Relaxed surfaces of Ni5SiB2 (I4/mcm)

Miller indices refer to the conventional cell with roughly a = 5.5 Å, c = 10.0 Å. A slab's termination, or an adsorbate's site, needn't be the most stable one. Unless it was free, the lattice is the bulk crystal's, which may come from another functional.

A (112) slab (16 B, 40 Ni and 8 Si atoms), relaxed in r2SCAN:
64
Lattice="6.3104 0 0 0 7.7262 0 0 0 26.1985" pbc="T T F"
Ni 6.196 0.039 7.222
Ni 1.309 2.015 7.58
B 5.637 1.88 7.762
Ni 4.118 3.311 7.792
Ni 3.971 0.683 7.879
Si 1.88 7.663 8.286
Si 2.014 3.941 8.435
B 5.087 4.966 8.495
B 5.091 6.726 8.464
Ni 0.662 5.775 8.629
Ni 3.245 5.838 8.73
Ni 6.178 3.407 9.086
B 4.542 1.989 9.293
Ni 6.253 0.791 9.497
Ni 2.486 1.861 9.721
Ni 3.904 3.842 10.09
Ni 4 7.683 10.125
Ni 5.362 5.747 10.478
Ni 1.63 4.448 10.725
Ni 1.707 7.111 10.675
B 3.317 5.779 10.848
Ni 4.643 1.894 11.416
Si 5.905 3.796 11.503
B 2.753 0.951 11.576
B 2.747 2.841 11.574
Si 5.932 7.674 11.589
Ni 0.864 1.9 11.787
B 2.174 5.755 12.308
Ni 3.854 4.452 12.418
Ni 3.844 7.069 12.457
Ni 0.127 5.716 12.747
Ni 1.604 3.803 13.115
Ni 1.557 7.666 13.084
Ni 3.034 1.853 13.452
Ni 5.627 3.206 13.741
Ni 5.617 0.589 13.78
B 0.987 1.892 13.891
Ni 2.297 5.763 14.411
Si 3.539 3.811 14.61
B 0.408 4.814 14.623
B 0.414 6.704 14.624
Si 3.566 7.659 14.696
Ni 4.829 5.757 14.782
B 6.154 1.916 15.351
Ni 1.531 0.585 15.473
Ni 1.454 3.248 15.524
Ni 4.11 1.884 15.72
Ni 5.472 3.82 16.074
Ni 5.568 7.706 16.108
Ni 0.675 5.724 16.477
Ni 3.219 4.654 16.702
B 4.93 5.852 16.906
Ni 3.294 7.27 17.113
Ni 6.227 1.974 17.469
Ni 2.499 1.912 17.569
B 4.384 1.103 17.704
B 4.381 2.862 17.735
Si 1.147 0.078 17.764
Si 1.281 3.8 17.912
Ni 5.5 4.547 18.319
B 3.835 5.743 18.436
Ni 5.353 7.174 18.407
Ni 1.852 5.878 18.619
Ni 3.276 3.902 18.976

A (112) slab (16 B, 40 Ni and 8 Si atoms), relaxed in r2SCAN with the first 25 atoms held:
64
Lattice="6.3104 0 0 0 7.7262 0 0 0 25.8424" pbc="T T F"
Ni 1.678 4.476 10.732
Ni 1.678 7.114 10.732
B 3.34 5.795 10.826
Ni 4.656 1.932 11.369
Si 5.918 0 11.572
B 2.763 0.988 11.572
B 2.763 2.875 11.572
Si 5.918 3.863 11.572
Ni 0.87 1.932 11.775
B 2.186 5.795 12.318
Ni 3.848 4.476 12.412
Ni 3.848 7.114 12.412
Ni 0.12 5.795 12.743
Ni 1.581 0 13.099
Ni 1.581 3.863 13.099
Ni 3.041 1.932 13.455
Ni 5.623 0.612 13.786
Ni 5.623 3.251 13.786
B 0.975 1.932 13.881
Ni 2.291 5.795 14.424
Si 3.553 0 14.627
Si 3.553 3.863 14.627
B 0.398 4.852 14.627
B 0.398 6.738 14.627
Ni 4.816 5.795 14.829
Ni 6.255 0.005 7.141
Ni 6.255 3.858 7.141
Ni 1.399 1.932 7.566
B 5.708 1.932 7.557
Ni 4.033 0.664 7.823
Ni 4.033 3.199 7.823
Si 1.944 3.95 8.339
Si 1.944 7.64 8.339
B 5.138 4.885 8.421
B 5.138 6.704 8.421
Ni 0.698 5.795 8.644
Ni 3.301 5.795 8.69
B 4.565 1.932 9.273
Ni 6.209 0.642 9.419
Ni 6.209 3.221 9.419
Ni 2.512 1.932 9.719
Ni 3.932 3.893 10.083
Ni 3.932 7.696 10.083
Ni 5.377 5.795 10.444
B 6.139 1.932 15.37
Ni 1.491 0.587 15.486
Ni 1.491 3.276 15.486
Ni 4.047 1.932 15.722
Ni 5.506 0.032 16.102
Ni 5.506 3.831 16.102
Ni 0.627 5.795 16.496
B 4.9 5.795 16.89
Ni 3.248 4.343 17.075
Ni 3.248 7.246 17.075
Ni 6.192 1.932 17.54
Ni 2.452 1.932 17.573
B 4.346 1.069 17.668
B 4.346 2.794 17.668
Si 1.138 0.06 17.812
Si 1.138 3.803 17.812
B 3.828 5.795 18.343
Ni 5.324 4.448 18.372
Ni 5.324 7.141 18.372
Ni 1.889 5.795 18.583

A (001) slab (12 B, 30 Ni and 6 Si atoms), relaxed in r2SCAN:
48
Lattice="5.4633 0 0 0 5.4633 0 0 0 28.9493" pbc="T T F"
Si 0 0 7.047
Ni 1.739 0.93 8.176
Ni 4.534 1.739 8.176
Ni 0.93 3.724 8.176
Ni 3.724 4.534 8.176
B 3.381 0.677 9.428
B 0.677 2.082 9.428
B 4.787 3.381 9.428
B 2.082 4.787 9.428
Ni 2.732 2.732 9.471
Ni 0 0 9.577
Ni 1.825 0.926 10.865
Ni 4.537 1.825 10.865
Ni 0.926 3.638 10.865
Ni 3.638 4.537 10.865
Si 0 0 11.987
Si 2.732 2.732 11.974
Ni 3.664 0.934 13.1
Ni 0.934 1.8 13.1
Ni 4.53 3.664 13.1
Ni 1.8 4.53 13.1
Ni 0 0 14.475
B 2.065 0.665 14.475
B 4.799 2.065 14.475
Ni 2.732 2.732 14.475
B 0.665 3.398 14.475
B 3.398 4.799 14.475
Ni 3.664 0.934 15.849
Ni 0.934 1.8 15.849
Ni 4.53 3.664 15.849
Ni 1.8 4.53 15.849
Si 0 0 16.962
Si 2.732 2.732 16.975
Ni 1.825 0.926 18.084
Ni 4.537 1.825 18.084
Ni 0.926 3.638 18.084
Ni 3.638 4.537 18.084
Ni 0 0 19.373
B 3.381 0.677 19.521
B 0.677 2.082 19.521
Ni 2.732 2.732 19.478
B 4.787 3.381 19.521
B 2.082 4.787 19.521
Ni 1.739 0.93 20.773
Ni 4.534 1.739 20.773
Ni 0.93 3.724 20.773
Ni 3.724 4.534 20.773
Si 0 0 21.902

A (102) slab (24 B, 60 Ni and 12 Si atoms), relaxed in r2SCAN with the first 32 atoms held:
96
Lattice="5.4633 0 0 0 14.798 0 0 0 24.0903" pbc="T T F"
Ni 0.933 3.768 10.74
B 0.667 5.874 10.674
Ni 4.53 11.167 10.74
B 4.796 13.273 10.674
Ni 3.664 0.237 10.925
Ni 1.799 7.636 10.925
Si 0 1.683 11.124
Ni 2.732 5.382 11.124
Si 0 9.081 11.124
Ni 2.732 12.781 11.124
Ni 3.664 3.128 11.324
Ni 1.799 10.527 11.324
Ni 4.53 6.996 11.509
Ni 0.933 14.395 11.509
B 4.796 4.89 11.574
B 0.667 12.289 11.574
B 2.065 3.857 12.517
B 3.399 11.256 12.517
Ni 1.799 1.751 12.582
Ni 3.664 9.15 12.582
Ni 0.933 5.619 12.767
Ni 4.53 13.018 12.767
Ni 0 3.365 12.966
Si 2.732 7.065 12.966
Ni 0 10.764 12.966
Si 2.732 14.463 12.966
Ni 4.53 1.111 13.166
Ni 0.933 8.51 13.166
B 3.399 2.873 13.416
Ni 3.664 4.979 13.351
B 2.065 10.272 13.416
Ni 1.799 12.378 13.351
B 4.727 2.412 7.116
B 0.737 9.811 7.116
Ni 4.563 0.385 7.213
Ni 0.9 7.784 7.213
Ni 3.852 4.139 7.313
Ni 1.611 11.538 7.313
Ni 2.72 1.974 7.442
Si 0.047 5.662 7.38
Ni 2.743 9.373 7.442
Si 5.416 13.061 7.38
B 0.71 1.523 7.601
B 4.753 8.922 7.601
Ni 3.785 7.165 7.708
Ni 1.678 14.564 7.708
Ni 0.772 3.545 7.878
Ni 4.692 10.944 7.878
B 3.323 0.426 8.782
Ni 1.833 5.737 8.82
B 2.141 7.825 8.782
Ni 3.63 13.136 8.82
Ni 4.45 2.141 9.164
Si 2.684 3.645 9.193
Ni 1.013 9.54 9.164
Si 2.779 11.044 9.193
Ni 0.038 7.295 9.364
Ni 5.425 14.694 9.364
Ni 4.512 5.093 9.502
Ni 0.951 12.492 9.502
Ni 1.743 1.567 9.651
B 3.421 6.87 9.721
Ni 3.72 8.966 9.651
B 2.042 14.269 9.721
B 0.69 1.877 14.37
Ni 4.474 7.18 14.439
B 4.774 9.276 14.37
Ni 0.989 14.579 14.439
Ni 1.781 3.654 14.588
Ni 3.682 11.053 14.588
Ni 2.77 1.452 14.726
Ni 2.693 8.851 14.726
Si 5.416 5.102 14.898
Ni 1.718 6.606 14.926
Si 0.047 12.501 14.898
Ni 3.745 14.005 14.926
B 4.872 0.922 15.308
Ni 4.565 3.01 15.27
B 0.591 8.321 15.308
Ni 0.898 10.409 15.27
Ni 3.503 5.202 16.213
Ni 1.96 12.601 16.213
Ni 1.053 1.582 16.382
Ni 4.41 8.981 16.382
B 3.442 7.224 16.489
B 2.021 14.623 16.489
Ni 5.452 6.773 16.648
Ni 0.012 14.172 16.648
Si 2.779 3.085 16.711
Si 2.684 10.484 16.711
Ni 1.12 4.608 16.777
Ni 4.343 12.007 16.777
Ni 3.632 0.963 16.877
Ni 1.831 8.362 16.877
B 1.995 6.335 16.975
B 3.468 13.734 16.975

A (110) slab (12 B, 30 Ni and 6 Si atoms), relaxed in r2SCAN with the first 19 atoms held:
48
Lattice="6.3104 0 0 -1.5806 6.1093 0 0 0 25.1933" pbc="T T F"
B 3.547 4.582 10.477
Ni 2.268 0.687 10.853
Ni 0.097 2.368 10.853
Ni 0 0 11.466
Si 4.338 1.527 11.466
Ni 2.365 3.055 11.466
Si 0.392 4.582 11.466
Ni 4.633 3.742 12.078
Ni 2.462 5.422 12.078
B 1.182 1.527 12.454
Ni 5.6 1.325 13.397
Ni 3.075 1.73 13.397
Ni 0.905 3.411 13.397
B 2.97 3.836 13.397
B 4.125 5.328 13.397
Ni -0.12 5.753 13.397
B 1.182 1.527 14.34
Ni 4.633 3.742 14.716
Ni 2.462 5.422 14.716
Ni 4.58 3.783 7.23
Ni 2.515 5.381 7.23
Si 4.338 1.527 7.444
Si 0.392 4.582 7.444
Ni 0.063 0.081 7.602
Ni 2.302 2.973 7.602
Ni 2.386 0.596 8.384
Ni -0.021 2.459 8.384
B 3.547 4.582 8.637
B 0.619 0.8 9.449
B 1.746 2.255 9.449
Ni 4.858 0.377 9.537
Ni 3.818 2.678 9.537
Ni 1.636 4.367 9.537
Ni -0.852 4.797 9.537
Ni 0.13 0.168 15.327
Ni 2.235 2.887 15.327
Si 4.338 1.527 15.403
Si 0.392 4.582 15.403
B 3.547 4.582 16.242
Ni 2.486 0.518 16.461
Ni -0.122 2.537 16.461
Ni 4.98 0.285 17.29
B 0.646 0.835 17.256
B 1.719 2.22 17.256
Ni 3.695 2.77 17.29
Ni 1.756 4.271 17.29
Ni -0.972 4.893 17.29
B 3.547 4.582 18.012

A (213) slab (24 B, 60 Ni and 12 Si atoms), relaxed in r2SCAN with the first 35 atoms held:
96
Lattice="6.3104 0 0 2.3649 11.9851 0 0 0 25.3186" pbc="T T F"
Si 1.973 7.082 10.436
Ni 4.043 10.439 10.452
Ni 3.945 2.957 10.928
Ni 6.213 7.46 11.405
Si 8.283 10.817 11.421
B 4.551 8.76 11.649
Ni 4.656 0.752 11.717
Ni 1.678 3.374 11.749
B 5.128 11.773 11.673
Ni 5.406 4.734 11.765
Ni 3.945 6.693 11.913
Ni 0.87 0.648 12.109
Ni 2.485 8.651 12.061
Ni 6.213 10.011 12.077
B 2.763 1.612 12.153
B 3.34 4.626 12.176
Si 5.918 2.568 12.405
Ni 1.678 5.925 12.421
Ni 3.945 10.428 12.898
Ni 3.848 2.946 13.374
Si 5.918 6.303 13.39
B 2.186 4.245 13.619
B 2.763 7.259 13.642
Ni 3.041 0.22 13.734
Ni 4.656 8.223 13.686
Ni 7.988 10.845 13.718
Ni 1.581 2.178 13.882
Ni 6.431 4.137 14.03
Ni 3.848 5.497 14.046
B 0.975 0.112 14.146
Ni 7.18 8.119 14.078
B 2.763 9.083 14.122
Ni 5.623 1.411 14.39
Si 5.918 10.039 14.374
Ni 1.581 5.914 14.867
Ni 8.548 11.982 7.202
Si 4.34 7.916 7.491
Ni 2.287 4.785 7.817
B 6.92 5.777 7.861
B 7.469 8.901 7.905
Ni 3.958 0.455 7.976
Ni 1.351 1.822 7.982
Ni 6.294 3.866 7.985
B 5.653 1.752 8.072
Ni 2.261 7.196 8.121
Ni 2.994 9.664 8.055
B 7.428 10.649 8.119
Ni 4.66 5.712 8.186
Ni 5.57 9.73 8.239
Si 4.225 11.596 8.253
Ni 4.079 3.019 8.481
Ni 6.282 7.447 8.731
Si 1.967 3.346 9.443
Ni 6.241 0.123 9.577
B 4.546 1.343 9.658
B 5.092 4.326 9.65
Ni 4.074 7.881 9.807
Ni 6.974 5.3 9.888
Ni 7.651 9.175 9.916
Ni 6.348 11.199 9.991
Ni 2.491 1.135 10.096
Ni 6.188 2.613 10.106
Ni 3.204 5.156 10.204
B 5.095 6.133 10.168
B 5.66 9.155 10.23
Si 3.525 1.795 15.389
Ni 3.857 10.337 15.364
B 6.728 2.752 15.625
Ni 2.316 3.733 15.594
B 8.539 11.684 15.555
Ni 5.631 6.372 15.66
Ni 3.016 7.716 15.705
Ni 7.836 9.646 15.804
Ni 4.85 3.592 15.881
Ni 6.544 11.682 15.877
Ni 1.41 0.988 15.989
B 6.735 4.574 16.123
B 7.279 7.599 16.147
Si 3.58 5.558 16.384
Ni 5.627 8.907 16.695
Ni 5.504 1.461 17.059
Ni 1.463 5.868 17.288
Si 3.52 9.282 17.491
Ni 0.834 3.184 17.6
B 6.202 7.097 17.581
B 6.727 10.302 17.6
Ni 2.272 11.169 17.574
Ni 3.213 1.685 17.707
Ni 4.846 11.183 17.709
Ni 5.531 5.052 17.756
Ni 4.233 7.149 17.815
B 4.319 0.017 17.902
B 4.906 3.131 17.926
Ni 7.705 8.521 17.896
Ni 3.225 4.094 17.977
Si 1.14 0.979 18.307

A (103) slab (16 B, 40 Ni and 8 Si atoms), relaxed in r2SCAN with the first 23 atoms held:
64
Lattice="5.4633 0 0 -2.7316 9.5945 0 0 0 25.3221" pbc="T T F"
Ni -0.933 7.44 10.756
B 2.065 4.62 10.865
Ni 1.799 6.701 11.206
Si 2.732 8.821 11.229
Ni 4.53 1.346 11.252
B -0.667 3.426 11.592
Ni 1.799 0.606 11.702
Ni 2.732 2.857 11.939
Ni 3.664 5.107 12.176
B 0.667 2.287 12.286
Ni 0.933 4.367 12.627
Si 0 6.487 12.65
Ni 0.933 8.608 12.673
B 3.399 1.093 13.013
Ni -1.799 7.868 13.123
Ni 0 0.524 13.36
Ni 4.53 2.774 13.597
B -0.667 9.549 13.707
Ni 1.799 2.034 14.047
Si 2.732 4.154 14.07
Ni 1.799 6.274 14.093
B 2.065 8.355 14.434
Ni -0.933 5.535 14.544
Ni -1.829 8.367 7.144
B 0.716 0.701 7.461
Ni 0.94 7.623 7.58
Ni 2.749 0.242 7.703
B 2.014 9.294 7.835
Ni 1.598 2.367 7.973
Si -0.05 3.863 8.303
Ni 4.692 1.675 8.448
Ni -0.929 5.957 8.49
B -0.668 8.018 8.683
Ni 1.716 5.231 8.889
Ni 2.734 7.445 9.123
Ni 1.006 0.091 9.423
B 0.674 6.906 9.407
Si 2.766 1.559 9.733
Ni 3.67 3.672 9.787
Ni 0.925 8.994 9.839
B 3.356 5.731 10.122
Ni 0.937 2.953 10.302
Ni -0.021 5.171 10.567
Ni -0.012 7.787 14.777
Ni 3.678 0.419 14.995
B 3.372 7.246 15.141
Ni 0.95 3.977 15.501
Ni -1.813 9.301 15.516
Si 0.027 1.832 15.573
Ni 3.729 3.315 15.896
B 0.668 6.068 15.871
Ni 2.738 5.557 16.122
Ni 1.71 7.755 16.539
B -0.627 4.944 16.595
Ni 1.947 1.697 16.868
Ni -0.976 7.051 16.901
Si -0.067 9.132 16.984
Ni 4.331 0.994 17.333
B 2.005 3.628 17.522
Ni -0.002 3.141 17.604
B 3.451 2.657 17.846
Ni 1.015 5.354 17.76
Ni 3.619 4.658 18.145
Si 2.736 6.748 18.311

A (114) slab (20 B, 50 Ni and 10 Si atoms), relaxed in r2SCAN with the first 26 atoms held:
80
Lattice="7.7262 0 0 3.8631 9.1974 0 0 0 24.232" pbc="T T F"
Ni 3.251 2.367 10.239
Ni 8.339 2.367 10.239
Ni 5.795 5.722 10.744
B 9.658 8.367 10.67
Ni 5.795 1.259 10.955
B 4.852 7.575 11.182
B 6.738 7.575 11.182
Ni 9.658 4.693 11.409
Ni 1.932 0.23 11.619
B 9.658 6.783 11.693
Ni 4.476 3.585 12.124
Ni 7.114 3.585 12.124
Si 3.863 1.354 12.23
Si 7.726 1.354 12.23
Ni 3.863 5.952 12.23
Ni 7.726 5.952 12.23
Ni 8.339 8.32 12.335
Ni 10.977 8.32 12.335
Ni 1.932 2.477 12.84
B 5.795 5.122 12.766
Ni 5.795 7.211 13.05
B 2.875 4.33 13.277
B 8.715 4.33 13.277
Ni 5.795 1.448 13.504
Ni 9.658 6.182 13.715
B 5.795 3.537 13.789
B 2.814 4.889 7.348
B 8.775 4.889 7.348
Ni 5.795 2.081 7.428
B 5.795 4.127 7.73
Ni 9.658 6.609 7.718
Ni 0.541 0.929 8.044
Ni 3.322 0.929 8.044
Ni 3.897 3.372 7.994
Ni 7.692 3.372 7.994
Ni 4.467 5.693 8.032
Ni 7.122 5.693 8.032
Si 3.838 7.896 7.959
Si 7.751 7.896 7.959
B 1.932 2.337 8.469
Ni 9.658 8.967 8.639
Ni 1.932 4.247 9.034
B 4.851 1.625 9.089
B 6.739 1.625 9.089
Ni 5.795 7.93 9.16
B 1.932 0.795 9.567
Ni 5.795 3.38 9.8
Ni 3.253 6.82 10.026
Ni 8.336 6.82 10.026
Si 3.902 4.615 10.095
Si 7.687 4.615 10.095
Ni 3.865 9.157 10.169
Ni 7.724 9.157 10.169
Ni 0.643 0.377 14.208
Ni 3.22 0.377 14.208
Ni 3.871 2.758 14.304
Ni 7.719 2.758 14.304
Si 3.886 7.322 14.343
Si 7.703 7.322 14.343
Ni 4.485 5.089 14.402
Ni 7.105 5.089 14.402
Ni 9.658 8.478 14.74
B 1.932 1.901 14.923
Ni 1.932 3.992 15.311
B 4.83 1.087 15.387
B 6.76 1.087 15.387
Ni 5.795 7.516 15.558
Ni 5.795 2.92 15.861
B 1.932 0.283 16.1
Ni 3.136 6.287 16.183
Ni 8.453 6.287 16.183
Ni 3.289 1.841 16.43
Ni 8.301 1.841 16.43
Ni 3.837 8.635 16.384
Ni 7.752 8.635 16.384
Si 3.921 4.122 16.497
Si 7.668 4.122 16.497
Ni 5.795 5.36 16.555
B 9.658 7.842 16.765
Ni 5.795 0.657 17.055

A (211) slab (20 B, 50 Ni and 10 Si atoms), relaxed in r2SCAN with the first 29 atoms held:
80
Lattice="6.3104 0 0 -0.7844 9.9449 0 0 0 25.5561" pbc="T T F"
Ni 4.816 6.473 10.628
Ni 6.213 0.443 10.847
Ni 3.848 3.734 10.905
Si 5.918 2.721 11.143
Ni 0.676 8.022 11.281
B 0.398 5.92 11.419
B 4.921 8.414 11.447
Ni 1.581 4.129 11.736
B 3.766 9.788 12.026
B 2.763 2.338 12.054
Ni 2.485 0.236 12.191
Si 3.553 5.536 12.33
Ni 5.623 4.524 12.567
Ni 3.258 7.815 12.625
Ni 4.656 1.784 12.844
Ni 5.526 6.944 12.923
Ni 0.87 2.158 13.002
Ni 1.484 6.073 13.22
Ni 5.429 9.363 13.278
Si 1.188 8.351 13.516
Ni 3.041 3.707 13.655
B 2.763 1.605 13.792
B 0.975 4.099 13.82
Ni 3.161 9.758 14.109
B -0.179 5.473 14.399
B 4.344 7.967 14.427
Ni 4.066 5.865 14.564
Si 5.918 1.221 14.703
Ni 1.678 0.209 14.941
Ni 4.17 2.813 7.131
B 4.968 1.05 7.483
Si -0.332 4.287 7.522
B -0.276 8.462 7.498
Ni 4.117 8.955 7.571
Ni 0.584 0.419 7.984
Ni 1.57 2.981 7.98
Ni 5.651 6.564 7.969
Ni 1.595 5.53 8.18
Ni 3.129 0.914 8.269
Si 3.45 6.955 8.519
Ni 1.412 8.052 8.453
Ni 4.01 4.769 8.682
Ni 5.585 2.374 8.953
B 3.343 2.814 8.975
B 5.096 0.277 9.112
B 2.192 4.145 9.55
Ni 5.529 8.456 9.456
B 0.449 6.639 9.649
Ni 0.101 4.568 9.855
Si 1.175 9.834 9.906
Ni 3.223 8.761 10.172
Ni 1.704 2.157 10.304
Ni 3.967 1.298 10.545
Ni 2.306 6.104 10.451
Ni 5.526 3.472 14.825
Ni 1.484 2.66 15.275
Ni -0.062 7.364 15.262
Ni 2.441 7.748 15.352
Ni 3.785 1.786 15.508
Ni 1.528 5.142 15.657
Ni 4.732 9.327 15.945
Si 3.528 4.006 15.951
B 4.314 7.202 16.186
Ni 5.512 5.323 16.349
B 2.606 9.679 16.253
B 0.393 3.603 16.64
B 2.307 1.021 16.841
Ni 0.357 1.384 17.175
Ni 0.797 9.074 17.189
Si 1.347 6.887 17.343
Ni 3.352 5.754 17.398
Ni 2.346 2.851 17.574
Ni 3.216 8.263 17.584
Ni 4.174 0.888 17.729
Ni 4.954 3.399 17.79
Ni 5.467 7.199 17.867
Ni 0.616 4.879 18.226
B 0.521 2.933 18.311
B 5.023 5.318 18.322
Si 5.105 9.424 18.257

A (105) slab (24 B, 60 Ni and 12 Si atoms), relaxed in r2SCAN with the first 39 atoms held:
96
Lattice="5.4633 0 0 -2.7316 14.5411 0 0 0 26.6662" pbc="T T F"
Ni -0.933 8.108 11.037
Si 0 4.281 11.24
Ni 4.53 0.454 11.443
B 2.065 10.895 11.48
Ni 0.933 6.355 11.677
Ni 0 10.268 11.709
Ni -0.933 14.181 11.741
B 3.399 9.642 11.938
Ni 3.664 5.542 11.974
Si 2.732 1.715 12.177
B 0.667 8.329 12.417
Ni 0.933 12.429 12.381
Ni 1.799 3.79 12.614
Ni 2.732 7.702 12.646
Ni -1.799 11.615 12.678
Ni 4.53 2.976 12.911
B -0.667 7.076 12.875
Si 2.732 13.69 13.115
Ni 1.799 9.863 13.318
B 2.065 5.763 13.355
Ni 0.933 1.224 13.551
Ni 0 5.137 13.583
Ni -0.933 9.05 13.615
Ni 3.664 0.41 13.849
B 3.399 4.51 13.812
Si 0 11.124 14.052
B 0.667 3.197 14.292
Ni 0.933 7.297 14.255
Ni 2.732 2.571 14.521
Ni -0.933 13.199 14.489
Ni 3.664 6.484 14.553
B 4.796 1.945 14.75
Ni 1.799 12.386 14.786
Si 2.732 8.559 14.989
B 2.065 0.632 15.229
Ni 1.799 4.732 15.193
Ni -1.799 10.633 15.426
Ni 0 0.005 15.458
Ni 4.53 3.918 15.49
Ni 4.564 4.632 7.174
Si 2.729 0.039 7.532
Ni 1.748 3.836 7.45
B -0.728 6.485 7.832
Ni 3.645 2.065 7.992
B 0.706 5.443 8.009
Ni 2.712 5.985 7.971
Ni 0.98 1.265 8.28
B 3.366 4.026 8.6
Ni 3.854 8.025 8.651
Ni 1.727 14.079 8.922
Ni -0.03 3.352 8.968
Ni 0.763 7.254 8.989
B 2.028 2.786 9.111
Ni -0.923 13.331 9.203
Si 0.033 9.429 9.297
B 4.794 1.473 9.555
Ni -1.006 5.515 9.644
Ni 2.731 0.919 9.913
Ni 1.773 4.773 9.893
Ni 0.948 11.44 9.87
B 0.634 0.196 10.015
Ni -1.77 10.657 10.132
Si 2.69 6.883 10.226
Ni 3.59 3.109 10.535
B 0.675 13.412 10.496
Ni 1.782 8.929 10.708
Ni 2.734 12.821 10.757
Ni 0.878 2.167 10.871
B -0.684 12.187 10.92
Ni 0.858 9.77 15.701
B 0.654 13.933 15.734
Si -0.038 5.962 16.016
Ni 0.996 2.145 16.205
B -2.062 12.614 16.234
Ni 3.717 1.407 16.429
Ni -0.96 8.067 16.37
Ni 0.007 11.971 16.397
Ni 1.736 7.317 16.601
B 2.043 11.382 16.673
Si 2.788 3.416 16.923
Ni -0.957 14.117 17.018
B -0.676 10.066 17.14
Ni 2.688 9.453 17.217
Ni 3.505 5.551 17.256
Ni 1.777 13.345 17.309
Ni 1.115 4.769 17.576
B 0.607 8.795 17.622
Si -0.005 0.815 17.77
Ni -1.79 11.52 17.975
Ni -0.007 6.831 18.257
B 3.444 7.306 18.287
Ni 0.947 10.735 18.261
B 1.993 6.305 18.402
Ni -1.058 8.968 18.82
Ni 1.836 8.216 19.073
Si 2.714 10.253 19.605

A (111) slab (24 B, 60 Ni and 12 Si atoms), relaxed in r2SCAN with the first 38 atoms held:
96
Lattice="7.7262 0 0 -3.8631 10.7011 0 0 0 24.9327" pbc="T T F"
Ni -1.932 8.248 10.593
B 1.932 9.663 10.737
B 1.932 4.296 10.78
Si 0 6.98 10.759
Si 3.863 6.98 10.759
Ni -1.932 5.712 10.925
Ni 0.612 2.676 11.164
Ni 3.251 2.676 11.164
Ni 1.932 0.107 11.584
B -0.988 3.956 11.659
B 4.852 3.956 11.659
Ni 1.932 7.805 11.735
Ni 0 9.307 11.659
Ni 3.863 9.307 11.659
Ni 0.612 5.236 12.155
Ni 3.251 5.236 12.155
Ni 5.795 2.2 12.394
B 1.932 3.616 12.539
Si 0 0.932 12.56
Si 3.863 0.932 12.56
B -1.932 8.95 12.581
Ni 1.932 10.366 12.726
Ni -0.612 7.329 12.965
Ni 4.476 7.329 12.965
Ni 5.795 4.76 13.385
Ni 1.932 1.757 13.536
Ni 0 3.259 13.461
Ni 3.863 3.259 13.461
B 0.988 8.609 13.461
B 2.875 8.609 13.461
Ni -3.251 9.889 13.956
Ni -0.612 9.889 13.956
Ni 1.932 6.853 14.195
B -1.932 8.269 14.34
B 5.795 2.902 14.382
Si 0 5.585 14.361
Si 3.863 5.585 14.361
Ni 1.932 4.318 14.527
Si 0.036 8.532 7.129
Si 3.828 8.532 7.129
Ni 1.932 9.677 7.228
B -1.932 5.572 7.315
Ni 1.932 7.196 7.576
Ni -0.566 4.218 7.674
Ni 4.429 4.218 7.674
B 1.062 5.387 8.047
B 2.801 5.387 8.047
Ni -3.729 10.684 8.095
Ni -0.135 10.684 8.095
Ni 5.795 1.406 8.168
Ni -0.53 6.598 8.229
Ni 4.393 6.598 8.229
Ni -1.932 8.87 8.213
Si 0.061 2.279 8.749
Si 3.802 2.279 8.749
Ni 1.932 3.662 8.758
B 5.795 5.016 9.009
B 1.932 10.362 9.02
Ni 1.932 1.176 9.413
Ni 0.6 8.678 9.4
Ni 3.263 8.678 9.4
B -2.847 10.018 9.778
B -1.016 10.018 9.778
Ni 5.795 3.159 9.937
Ni 0.008 4.696 9.901
Ni 3.855 4.696 9.901
Ni 1.932 6.17 9.856
Ni 4.455 0.599 10.36
Ni 7.135 0.599 10.36
Ni 4.484 1.27 14.745
Ni 7.105 1.27 14.745
Ni -0.157 7.808 15.202
Ni 4.02 7.808 15.202
Ni 1.932 9.265 15.192
B 0.989 2.541 15.351
B 2.874 2.541 15.351
Ni 1.932 0.692 15.735
Ni -0.627 3.785 15.736
Ni 4.49 3.785 15.736
Ni -1.932 5.95 15.686
B 1.932 7.465 16.093
B 5.795 2.24 16.29
Si -0.077 10.26 16.363
Si 3.94 10.26 16.363
Ni -1.932 8.937 16.458
Ni 0.584 5.911 16.654
Ni 3.279 5.911 16.654
Ni 1.932 3.491 16.811
Ni 5.795 0.353 16.855
Ni 0.029 1.85 16.98
Ni 3.834 1.85 16.98
B -1.053 7.169 16.998
B 4.916 7.169 16.998
Ni 0.589 8.259 17.4
Ni 3.274 8.259 17.4
B 1.932 6.839 17.741
